Relaxed structures from a DFT study of these cases:
- solid C20H28N8Si (SMILES Cc1cc(C)n([Si](n2nc(C)cc2C)(n2nc(C)cc2C)n2nc(C)cc2C)n1); molecular crystal, 4 formula units per primitive cell
- gaseous C20H28N8Si (SMILES Cc1cc(C)n([Si](n2nc(C)cc2C)(n2nc(C)cc2C)n2nc(C)cc2C)n1); 4 formula units per primitive cell

They can include metastable forms, forms that only their symmetry keeps from distorting, and reference structures, such as a clean host or a free molecule. Many lattices were held, and may come from another functional.

The crystal (C20H28N8Si), relaxed in rev-vdW-DF2 with the lattice free:
{"group": "P-1", "cell": {"a": 9.303, "b": 11.717, "c": 19.941, "alpha": 88.51, "beta": 84.76, "gamma": 81.45}, "sites": [["C", "2i", 0.0176, 0.4159, 0.9308], ["C", "2i", 0.0314, 0.3408, 0.4867], ["C", "2i", 0.078, 0.1157, 0.7366], ["C", "2i", 0.1032, 0.5401, 0.2288], ["C", "2i", 0.1041, 0.093, 0.1355], ["C", "2i", 0.1279, 0.8931, 0.4317], ["C", "2i", 0.146, 0.4695, 0.9028], ["C", "2i", 0.1508, 0.8501, 0.9884], ["C", "2i", 0.156, 0.6122, 0.6835], ["C", "2i", 0.157, 0.5795, 0.8782], ["C", "2i", 0.1656, 0.3179, 0.5233], ["C", "2i", 0.1751, 0.1107, 0.7927], ["C", "2i", 0.1759, 0.5056, 0.2914], ["C", "2i", 0.182, 0.1763, 0.0937], ["C", "2i", 0.1839, 0.3252, 0.591], ["C", "2i", 0.1969, 0.9869, 0.3951], ["C", "2i", 0.2136, 0.5789, 0.3406], ["C", "2i", 0.2192, 0.807, 0.6292], ["C", "2i", 0.2244, 0.798, 0.1103], ["C", "2i", 0.2303, 0.2774, 0.1157], ["C", "2i", 0.2547, 0.808, 0.0394], ["C", "2i", 0.2557, 0.6912, 0.6522], ["C", "2i", 0.2599, 0.9873, 0.3274], ["C", "2i", 0.2635, 0.0123, 0.8176], ["C", "2i", 0.2808, 0.5073, 0.3882], ["C", "2i", 0.2933, 0.3268, 0.059], ["C", "2i", 0.306, 0.5786, 0.8545], ["C", "2i", 0.3181, 0.0888, 0.3187], ["C", "2i", 0.3356, 0.2928, 0.5971], ["C", "2i", 0.3378, 0.0517, 0.867], ["C", "2i", 0.3489, 0.8422, 0.6039], ["C", "2i", 0.3506, 0.5356, 0.4488], ["C", "2i", 0.3572, 0.7636, 0.1358], ["C", "2i", 0.3657, 0.4321, 0.0509], ["C", "2i", 0.3791, 0.6747, 0.8237], ["C", "2i", 0.3794, 0.9528, 0.5712], ["C", "2i", 0.3956, 0.7416, 0.2062], ["C", "2i", 0.4024, 0.1353, 0.26], ["C", "2i", 0.4139, 0.2899, 0.6593], ["C", "2i", 0.4463, 0.9904, 0.911], ["H", "2i", 0.0029, 0.6026, 0.2389], ["H", "2i", 0.0068, 0.3401, 0.9011], ["H", "2i", 0.0068, 0.1995, 0.7358], ["H", "2i", 0.0097, 0.0463, 0.7416], ["H", "2i", 0.0143, 0.1391, 0.1691], ["H", "2i", 0.0196, 0.2662, 0.4561], ["H", "2i", 0.0257, 0.3871, 0.9836], ["H", "2i", 0.0321, 0.4168, 0.4528], ["H", "2i", 0.0403, 0.8309, 0.0037], ["H", "2i", 0.0489, 0.8604, 0.4019], ["H", "2i", 0.0587, 0.0347, 0.1037], ["H", "2i", 0.0636, 0.6603, 0.7143], ["H", "2i", 0.0648, 0.6424, 0.4768], ["H", "2i", 0.0678, 0.6508, 0.877], ["H", "2i", 0.0708, 0.9234, 0.4801], ["H", "2i", 0.0725, 0.4647, 0.2051], ["H", "2i", 0.0822, 0.5215, 0.0712], ["H", "2i", 0.0983, 0.3511, 0.6308], ["H", "2i", 0.1087, 0.5677, 0.6446], ["H", "2i", 0.1111, 0.8581, 0.6305], ["H", "2i", 0.1182, 0.8141, 0.139], ["H", "2i", 0.1431, 0.1052, 0.6874], ["H", "2i", 0.1436, 0.9448, 0.982], ["H", "2i", 0.176, 0.5811, 0.1919], ["H", "2i", 0.1783, 0.0398, 0.168], ["H", "2i", 0.1881, 0.8109, 0.9391], ["H", "2i", 0.1956, 0.6728, 0.3414], ["H", "2i", 0.2121, 0.8198, 0.4426], ["H", "2i", 0.2152, 0.5461, 0.7151], ["H", "2i", 0.2207, 0.3098, 0.1668], ["H", "2i", 0.2636, 0.9214, 0.2897], ["H", "2i", 0.2714, 0.9236, 0.8014], ["H", "2i", 0.2773, 0.0116, 0.5658], ["H", "2i", 0.2932, 0.5096, 0.4963], ["H", "2i", 0.2957, 0.7495, 0.2406], ["H", "2i", 0.3076, 0.7286, 0.7905], ["H", "2i", 0.3149, 0.4948, 0.0146], ["H", "2i", 0.347, 0.2619, 0.7034], ["H", "2i", 0.3545, 0.6288, 0.4505], ["H", "2i", 0.3575, 0.2256, 0.2494], ["H", "2i", 0.3616, 0.4753, 0.0994], ["H", "2i", 0.3995, 0.0836, 0.2151], ["H", "2i", 0.4073, 0.7302, 0.863], ["H", "2i", 0.4098, 0.0067, 0.9645], ["H", "2i", 0.4342, 0.9364, 0.5202], ["H", "2i", 0.4388, 0.3765, 0.6702], ["H", "2i", 0.4455, 0.9815, 0.0991], ["H", "2i", 0.4502, 0.9976, 0.5997], ["H", "2i", 0.4562, 0.6541, 0.2119], ["H", "2i", 0.4595, 0.8967, 0.9039], ["H", "2i", 0.4641, 0.4915, 0.4464], ["H", "2i", 0.4643, 0.8038, 0.2215], ["H", "2i", 0.4801, 0.6401, 0.7932], ["H", "2i", 0.4817, 0.4085, 0.0329], ["H", "2i", 0.4822, 0.8673, 0.7304], ["H", "2i", 0.4824, 0.7694, 0.347], ["N", "2i", 0.1912, 0.206, 0.8246], ["N", "2i", 0.2126, 0.0825, 0.4266], ["N", "2i", 0.213, 0.1625, 0.0275], ["N", "2i", 0.2156, 0.3948, 0.3074], ["N", "2i", 0.2794, 0.3958, 0.3675], ["N", "2i", 0.2814, 0.2561, 0.0059], ["N", "2i", 0.2848, 0.408, 0.8941], ["N", "2i", 0.288, 0.1461, 0.3791], ["N", "2i", 0.2925, 0.1693, 0.8708], ["N", "2i", 0.3028, 0.2826, 0.4918], ["N", "2i", 0.3836, 0.4753, 0.8639], ["N", "2i", 0.3967, 0.7801, 0.0214], ["N", "2i", 0.3986, 0.6559, 0.6424], ["N", "2i", 0.408, 0.2663, 0.5374], ["N", "2i", 0.457, 0.7496, 0.6124], ["N", "2i", 0.4608, 0.7526, 0.0812], ["Si", "2i", 0.3491, 0.2696, 0.922], ["Si", "2i", 0.3542, 0.2677, 0.406]]}

A free molecule (20 C, 28 H, 8 N and 1 Si atoms), relaxed in rev-vdW-DF2:
57
pbc="F F F"
H -1.699 0.469 4.621
H 4.581 -1.053 1.539
H -0.623 3.776 -3.133
H -2.26 -3.192 -3.027
H -2.438 3.836 2.486
H -1.872 3.558 4.156
H -3.432 2.894 3.633
H 3.186 -3.987 -0.887
H 4.115 -4.012 0.638
H 4.768 -3.165 -0.778
H 3.3 3.325 -2.211
H 2.255 4.766 -2.356
H 2.445 3.672 -3.739
H -4.048 -3.174 0.612
H -3.59 -4.496 -0.499
H -4.688 -3.217 -1.055
H -0.571 -1.923 3.914
H -0.749 -2.252 2.167
H 0.794 -1.633 2.806
H 3.489 1.333 2.323
H 1.745 1.119 2.622
H 2.296 1.939 1.139
H -2.62 1.748 -0.638
H -2.503 0.725 -2.092
H -2.86 2.463 -2.257
H -0.058 -1.872 -3.979
H 1.073 -1.434 -2.668
H -0.036 -0.211 -3.335
N -1.272 1.756 1.595
N 1.907 -1.885 -0.237
N 1.404 1.886 -1.312
N -2.039 -1.757 -0.046
C -1.448 0.675 3.584
C 3.614 -1.113 1.046
C -0.168 3.04 -2.476
C -1.998 -2.601 -2.154
C -1.719 1.859 2.845
C 3.139 -2.146 0.192
C 1.21 2.896 -2.156
C -2.631 -2.608 -0.881
C -0.805 -0.181 2.715
C 2.6 -0.182 1.121
C -0.829 2.054 -1.773
C -0.966 -1.691 -2.063
N -0.702 0.494 1.515
N 1.57 -0.67 0.341
N 0.141 1.361 -1.077
N -1.01 -1.185 -0.779
C -2.402 3.104 3.304
C 3.839 -3.395 -0.232
C 2.365 3.708 -2.641
C -3.803 -3.417 -0.431
C -0.302 -1.571 2.909
C 2.525 1.121 1.842
C -2.281 1.726 -1.687
C 0.058 -1.275 -3.065
Si 0 0 0
